Relaxed structures from a DFT study of the asymmetric 78° grain boundary (1 -2 4)/(-1 0 1) in FeB-type TiSi

They can include metastable forms and reference structures, such as a clean host or a free molecule. Learned potentials proposed many of the starting structures, and made any amorphous part.

A form of the boundary (126 Si and 126 Ti atoms), relaxed in r2SCAN:
252
Lattice="8.8894 0 -0.0082 -3.0392 13.2276 -0.0075 -3.7037 -5.7498 32.0236" pbc="T T T"
Si 1.762 6.318 0.043
Ti -0.381 7.767 0.173
Ti 5.566 2.083 0.307
Si 1.16 2.956 0.367
Si 7.717 3.495 0.618
Ti 3.306 4.351 0.675
Ti -2.656 11.929 0.843
Si 7.118 0.132 0.991
Si 1.748 12.779 1.057
Ti 2.631 0.979 1.157
Ti 5.553 8.551 1.34
Si 1.16 9.424 1.417
Si -1.17 9.965 1.651
Ti 3.305 10.826 1.729
Ti 0.375 5.155 1.857
Si 4.766 5.99 2.041
Si -1.774 6.596 1.961
Ti 2.619 7.438 2.211
Ti -0.315 1.767 2.33
Si 4.165 2.622 2.384
Si 1.805 3.15 2.654
Ti 6.335 4.055 2.694
Ti 0.398 11.624 2.898
Si 1.257 -0.179 2.964
Si 4.763 12.447 3.107
Ti 5.648 0.662 3.222
Ti -0.297 8.231 3.351
Si 4.157 9.101 3.448
Si 1.85 9.657 3.709
Ti -2.576 10.457 3.729
Ti 3.324 4.785 3.806
Si 1.232 6.274 4.048
Si -1.075 5.738 4.063
Ti 5.635 7.119 4.164
Ti 2.691 1.47 4.398
Si 7.226 2.372 4.431
Si 4.86 2.854 4.635
Ti 0.43 3.796 4.782
Si -1.129 12.13 5.015
Ti 3.438 11.279 5.059
Si 4.299 -0.518 5.181
Ti -0.162 0.436 5.178
Ti 2.664 7.929 5.464
Si -1.661 8.737 5.472
Ti 6.41 4.541 5.744
Si 4.894 9.183 5.737
Si 4.162 5.786 5.831
Ti 0.418 10.242 5.77
Si 1.928 5.428 6.249
Ti 5.894 1.218 6.283
Ti -0.16 6.869 6.291
Si 1.236 2.209 6.577
Ti 3.58 3.382 6.801
Ti -2.486 10.883 6.843
Si 7.498 -0.58 7.086
Ti 2.529 0.101 7.079
Ti 5.69 7.013 7.089
Si -1.007 3.081 7.26
Si 2.953 9.865 7.288
Ti 5.036 -0.997 7.772
Si 0.913 8.689 7.847
Si 5.72 4.268 8.17
Si -1.216 5.622 8.236
Si -0.179 10.97 8.191
Si 4.466 1.397 8.31
Si -1.411 8.118 8.272
Ti 1.163 4.444 8.555
Si 3.668 5.478 8.598
Si 5.245 8.953 8.611
Ti -0.135 1.182 8.718
Si 2.248 2.139 8.775
Si 0.874 -1.06 8.925
Ti 3.003 7.892 8.937
Ti 4.361 11.159 9.071
Ti 3.021 -0.123 9.926
Ti 4.245 3.319 9.939
Ti 5.768 6.579 9.864
Ti -1.63 9.922 9.997
Ti -1.475 3.838 10.143
Ti 0.087 7.175 10.105
Ti 1.53 10.429 10.147
Ti 5.97 0.487 10.194
Si 0.635 4.883 11.143
Si -0.848 1.584 11.176
Ti 1.568 2.479 11.217
Ti 3.038 5.791 11.158
Ti 4.543 9.128 11.232
Ti 0.132 -0.807 11.322
Si 2.127 8.201 11.278
Si 6.584 -1.704 11.354
Si 5.517 4.714 11.637
Si -1.881 7.997 11.634
Si 2.645 -1.925 11.714
Si 4.074 1.414 11.678
Si 3.543 3.609 12.448
Si 5.022 6.903 12.421
Si 2.125 0.292 12.46
Si -2.382 10.203 12.49
Si -0.463 3.404 12.694
Si 1.002 6.686 12.708
Si -1.913 0.137 12.78
Ti 6.043 2.51 12.812
Ti -1.378 5.789 12.787
Ti 0.094 9.081 12.823
Si 2.467 10.016 12.792
Ti 4.604 -0.799 12.854
Ti 0.167 1.177 13.833
Ti 1.594 4.457 13.813
Ti 3.07 7.752 13.824
Ti -1.301 -2.132 13.864
Ti 1.791 -1.534 14.241
Ti 3.246 1.768 14.228
Ti 4.706 5.069 14.201
Ti -2.725 8.358 14.208
Ti 6.26 0.436 15.229
Ti -1.17 3.726 15.183
Si -2.099 6.11 15.239
Ti 0.285 7.027 15.183
Ti 1.751 10.343 15.23
Si 3.872 -0.484 15.28
Si 5.325 2.819 15.262
Si -0.638 9.426 15.254
Si -0.158 -0.659 15.621
Si 1.305 2.633 15.615
Si 2.754 5.92 15.595
Si 4.219 9.238 15.601
Si -2.102 -1.785 16.415
Si -0.637 1.532 16.421
Si 0.812 4.819 16.401
Si 2.275 8.111 16.395
Si -1.755 7.936 16.735
Ti 0.366 -2.89 16.786
Si 2.755 -1.973 16.762
Ti 1.832 0.426 16.832
Si 4.216 1.343 16.776
Ti 3.287 3.727 16.833
Si -3.208 4.634 16.754
Ti -4.143 7.017 16.786
Ti 4.842 -0.905 17.807
Ti -2.588 2.384 17.815
Ti -1.129 5.685 17.788
Ti 0.327 8.987 17.775
Ti -0.953 -0.299 18.192
Ti 0.524 2.996 18.203
Ti 1.95 6.275 18.182
Ti 3.418 9.585 18.151
Si -0.35 -2.564 19.223
Ti 2.023 -1.628 19.193
Ti 3.495 1.664 19.229
Ti -3.926 4.943 19.204
Si 4.03 7.316 19.236
Ti -2.486 8.252 19.162
Si 1.115 0.767 19.307
Si 2.581 4.049 19.322
Si 4.499 -2.75 19.526
Si -2.904 0.55 19.595
Si -1.426 3.844 19.567
Si -0.008 7.16 19.556
Si -1.956 6.039 20.338
Si -0.528 9.378 20.302
Si 3.998 -0.544 20.382
Si -3.4 2.739 20.379
Si -0.01 -0.748 20.738
Ti 1.985 8.26 20.693
Si -4.467 9.156 20.661
Ti -2.426 -1.675 20.783
Ti 0.549 4.974 20.798
Si 2.965 5.869 20.84
Ti -0.921 1.662 20.858
Si 1.482 2.57 20.873
Ti -3.853 6.966 21.821
Ti 0.587 -2.977 21.869
Ti 2.03 0.277 21.911
Ti 3.592 3.615 21.872
Ti 3.747 -2.469 22.019
Ti -2.128 4.134 22.077
Ti -0.904 7.576 22.09
Ti -3.651 0.874 22.152
Ti -2.244 -3.706 22.945
Ti -0.886 -0.439 23.079
Si 1.243 8.513 23.091
Si -0.131 5.313 23.241
Ti 2.253 6.271 23.298
Si -3.127 -1.5 23.405
Si -1.551 1.975 23.418
Ti 0.954 3.009 23.461
Si 3.528 -0.665 23.744
Si -2.349 6.056 23.706
Si 2.296 -3.517 23.824
Si 3.333 1.83 23.779
Si -3.603 3.185 23.846
Si 1.205 -1.236 24.168
Ti -2.919 8.45 24.244
Si -0.836 -2.412 24.728
Si 3.124 4.372 24.756
Ti -3.572 0.439 24.927
Ti -0.412 7.352 24.937
Si -5.38 8.033 24.93
Ti 4.603 -3.43 25.172
Ti -1.463 4.071 25.215
Si 0.881 5.244 25.438
Ti 2.277 0.584 25.725
Ti -3.777 6.235 25.733
Si 0.189 2.025 25.766
Ti 1.699 -2.79 26.246
Si -2.044 1.667 26.185
Si -2.777 -1.73 26.279
Ti -4.293 2.912 26.272
Si 3.778 -1.284 26.544
Ti -0.547 -0.477 26.552
Ti 2.279 7.017 26.838
Si -2.182 7.971 26.834
Si 3.246 -4.677 27
Ti -1.321 -3.827 26.956
Ti 1.687 3.657 27.234
Si -2.743 4.599 27.381
Si -5.109 5.08 27.585
Ti -0.574 5.983 27.618
Ti -3.517 0.334 27.851
Si 0.885 1.179 27.967
Si 3.192 1.714 27.953
Ti -1.207 2.668 28.21
Ti 4.693 -3.004 28.287
Si 0.267 -2.204 28.306
Si -2.039 -1.648 28.568
Ti 2.414 -0.778 28.665
Ti -3.531 6.791 28.794
Si -2.646 -4.994 28.909
Ti 1.719 -4.171 29.117
Si 0.861 7.632 29.052
Ti -4.218 3.398 29.322
Si 0.312 4.303 29.361
Si -2.048 4.831 29.632
Ti 2.432 5.685 29.686
Ti -0.502 0.015 29.805
Si -2.649 1.463 29.975
Si 3.891 0.856 30.055
Ti 1.743 2.298 30.158
Ti -1.187 -3.374 30.286
Si 3.288 -2.512 30.365
Si 0.958 -1.971 30.599
Ti -3.436 -1.098 30.676
Ti -0.514 6.474 30.859
Si 0.369 -5.327 30.959
Si -5.001 7.321 31.024
Ti 4.773 -4.476 31.173
Ti -1.189 3.101 31.341
Si -5.6 3.958 31.398
Si 0.958 4.497 31.649
Ti -3.449 5.37 31.709
Ti 2.498 -0.314 31.842
Si 0.356 1.135 31.973

A form of the boundary (128 Si and 128 Ti atoms), relaxed in r2SCAN:
256
Lattice="8.8894 0 -0.0004 -3.0392 13.2276 0.006 -0.9471 6.6925 32.6736" pbc="T T T"
Si 6.2 6.879 0.121
Ti 1.801 7.749 0.185
Ti 7.756 2.085 0.339
Si 5.6 3.525 0.484
Si 3.266 2.936 0.551
Ti 1.107 4.362 0.666
Ti 4.051 11.925 0.819
Si -0.363 12.81 0.892
Si -2.696 13.343 1.134
Ti 4.822 0.985 1.196
Ti -1.149 8.528 1.33
Si 3.27 9.393 1.55
Si 5.602 9.972 1.494
Ti 1.116 10.842 1.655
Ti 7.063 5.163 1.842
Si 2.663 6.014 1.892
Si 0.336 6.557 2.15
Ti 4.815 7.42 2.214
Ti 1.884 1.771 2.366
Si -0.276 3.212 2.495
Si 6.274 2.608 2.584
Ti 4.128 4.043 2.718
Ti -1.831 11.627 2.843
Si 2.65 12.492 2.889
Ti 7.856 0.673 3.214
Si 0.321 13.049 3.19
Ti 1.9 8.228 3.354
Si -0.294 9.674 3.414
Si 6.256 9.033 3.609
Ti 4.13 10.509 3.716
Ti 1.206 4.82 3.873
Si 5.668 5.69 3.976
Si 3.357 6.258 4.155
Ti -1.083 7.049 4.219
Ti 4.926 1.465 4.493
Si 2.763 2.844 4.548
Si 0.432 2.315 4.585
Ti 7.122 3.704 4.731
Ti 1.177 11.29 4.86
Si 5.724 12.233 4.954
Si 3.365 12.692 5.113
Ti -1.033 13.638 5.329
Si 0.367 8.753 5.408
Ti 4.91 7.802 5.602
Si 2.751 9.281 5.628
Ti -1.725 10.259 5.677
Ti 4.145 4.496 5.855
Si -0.176 5.264 6.049
Ti 1.826 6.85 6.094
Ti 4.843 14.393 6.28
Si 6.313 5.717 6.393
Ti 1.379 3.309 6.736
Ti 4.332 11.03 6.747
Si 3.575 2.069 6.81
Si 5.854 2.735 6.813
Si -0.253 11.943 7.005
Ti -1.011 7.525 7.149
Ti 2.031 13.096 7.221
Ti 0.929 9.786 7.521
Si -2.481 12.713 7.536
Si 5.864 9.174 7.552
Si 3.671 6.18 7.802
Ti 3.407 8.662 8.155
Si 0.069 4.48 8.527
Si 4.218 13.454 8.527
Si 0.21 1.943 8.555
Si 1.274 7.356 8.58
Si 2.852 11.028 8.714
Ti 4.342 4.038 8.945
Si 6.706 5.093 8.965
Ti -0.447 14.088 8.952
Si 2.033 14.912 9.048
Ti -1.652 10.789 9.084
Ti 5.739 7.354 9.23
Si 0.672 11.79 9.203
Si -0.749 8.514 9.333
Ti 7.216 2.879 10.165
Ti -0.224 6.224 10.302
Ti 1.428 9.483 10.301
Ti 1.426 3.41 10.44
Ti 2.675 12.876 10.373
Ti 2.968 6.815 10.486
Ti 4.425 10.066 10.496
Ti 5.85 13.41 10.519
Si 3.533 4.518 11.412
Ti 5.971 5.409 11.517
Si 6.471 11.147 11.535
Si -0.941 14.432 11.536
Ti 1.455 15.344 11.521
Si 5.021 7.837 11.604
Ti -0.006 12.042 11.632
Ti -1.459 8.748 11.688
Si -0.459 4.306 11.944
Si 1.024 7.626 12.03
Si 3.947 14.28 12.006
Si 2.505 10.961 12.055
Si 6.467 3.228 12.755
Si -0.958 6.507 12.8
Si 0.544 9.838 12.817
Si 1.972 13.166 12.837
Si 2.46 3.046 13.014
Si 3.912 6.307 13.042
Ti 1.524 5.404 13.12
Si 5.375 9.672 13.095
Si -2.054 12.963 13.068
Ti -2.959 15.356 13.138
Ti 3.016 8.714 13.156
Ti 4.464 12.065 13.162
Ti 4.519 4.076 14.137
Ti 5.975 7.396 14.164
Ti -1.432 10.72 14.164
Ti 0.004 14.039 14.161
Ti 7.617 4.675 14.535
Ti 0.191 7.993 14.556
Ti 1.659 11.316 14.575
Ti 3.125 14.639 14.558
Ti 1.742 3.355 15.507
Ti 3.202 6.652 15.519
Ti -2.758 13.285 15.542
Si 0.812 5.737 15.572
Si 2.279 9.051 15.584
Ti 4.664 9.975 15.552
Si 3.74 12.376 15.599
Si 5.207 15.669 15.592
Si 5.672 5.548 15.923
Si 7.13 8.87 15.932
Si -0.292 12.192 15.943
Si 1.173 15.489 15.939
Si 3.73 4.431 16.74
Si 5.195 7.728 16.736
Si -2.227 11.05 16.748
Si -0.769 14.373 16.756
Si -0.304 4.251 17.088
Ti 7.661 6.635 17.137
Si 1.163 7.545 17.08
Ti 0.239 9.945 17.128
Si 2.624 10.869 17.095
Si 4.092 14.183 17.107
Ti 1.701 13.268 17.16
Ti 3.161 16.565 17.173
Ti 1.778 5.281 18.122
Ti 3.244 8.604 18.104
Ti 4.712 11.928 18.123
Ti -2.714 15.245 18.144
Ti 4.899 5.881 18.519
Ti 6.335 9.2 18.515
Ti -1.072 12.525 18.515
Ti 0.384 15.844 18.543
Ti 7.862 4.564 19.541
Ti 0.439 7.855 19.517
Ti 1.887 11.206 19.524
Si 6.958 6.957 19.611
Si -0.472 10.248 19.584
Si 0.991 13.613 19.637
Ti 3.379 14.516 19.559
Si 2.443 16.874 19.666
Si 2.931 6.754 19.842
Si 4.359 10.082 19.862
Si 5.861 13.413 19.879
Si -1.564 16.692 19.924
Si 2.399 8.959 20.624
Si 3.879 12.294 20.649
Si 0.956 5.64 20.673
Si 5.362 15.614 20.735
Ti 4.909 7.878 21.047
Ti 6.362 11.172 20.992
Si 5.844 5.488 21.143
Si -1.568 8.774 21.144
Si -0.118 12.083 21.075
Ti 3.449 4.576 21.158
Ti -1.068 14.511 21.162
Si 1.37 15.402 21.267
Ti -0.947 6.51 22.16
Ti 0.478 9.854 22.183
Ti 1.935 13.105 22.193
Ti 3.477 16.51 22.239
Ti 2.228 7.044 22.306
Ti 3.475 10.437 22.379
Ti 5.127 13.697 22.377
Ti -2.313 17.041 22.515
Si 5.652 11.406 23.346
Ti -0.836 12.566 23.449
Si 4.231 8.131 23.476
Si 2.87 5.008 23.631
Ti 6.555 9.131 23.596
Ti 5.35 5.832 23.727
Si -1.803 14.827 23.714
Ti 0.561 15.882 23.734
Si 2.051 8.892 23.965
Si 3.629 12.565 24.099
Si 4.693 17.977 24.124
Si 0.685 6.466 24.152
Si 4.834 15.44 24.152
Ti 1.496 11.258 24.525
Si 1.232 13.74 24.877
Si 7.384 7.207 25.143
Si -0.961 10.746 25.127
Ti 3.974 10.134 25.158
Ti 2.872 6.824 25.458
Ti 5.914 12.395 25.53
Si 5.156 7.977 25.674
Ti 0.571 8.891 25.932
Ti 3.524 16.611 25.943
Si -0.951 17.185 25.867
Si 1.328 17.851 25.869
Si -1.41 14.203 26.287
Ti 0.06 5.527 26.399
Ti 3.077 13.07 26.586
Si 5.079 14.657 26.63
Ti 0.758 15.424 26.824
Ti 6.629 9.661 27.002
Si 2.152 10.639 27.052
Ti -0.007 12.118 27.077
Si 4.536 11.167 27.271
Ti 5.936 6.282 27.351
Si 1.538 7.228 27.566
Si -0.82 7.687 27.725
Ti 3.726 8.631 27.819
Ti -2.219 16.216 27.948
Si 2.14 17.076 28.131
Si 4.471 17.605 28.095
Ti -0.023 18.455 28.186
Ti 5.986 12.871 28.46
Si 1.546 13.662 28.524
Si -0.765 14.23 28.704
Ti 3.697 15.1 28.807
Ti 0.773 9.411 28.963
Si -1.353 10.887 29.07
Si 5.197 10.246 29.266
Ti 3.003 11.692 29.325
Si 4.582 6.871 29.49
Ti -2.953 19.248 29.465
Si 2.253 7.428 29.79
Ti 6.734 8.293 29.836
Ti 0.775 15.877 29.962
Si -1.371 17.312 30.096
Si 5.18 16.708 30.185
Ti 3.019 18.149 30.313
Ti 0.088 12.5 30.465
Si 4.567 13.363 30.53
Si 2.24 13.906 30.788
Ti -2.16 14.757 30.837
Ti 3.787 9.078 31.024
Si 1.633 10.528 31.129
Si -0.699 9.948 31.185
Ti 6.052 11.392 31.349
Si 7.599 6.577 31.545
Ti 0.081 18.935 31.483
Si 5.266 7.11 31.787
Ti 0.852 7.995 31.86
Ti 3.796 15.558 32.013
Si 1.637 16.984 32.128
Si -0.697 16.395 32.195
Ti -2.853 17.835 32.34
Ti 3.102 12.171 32.494
Si -1.297 13.041 32.558
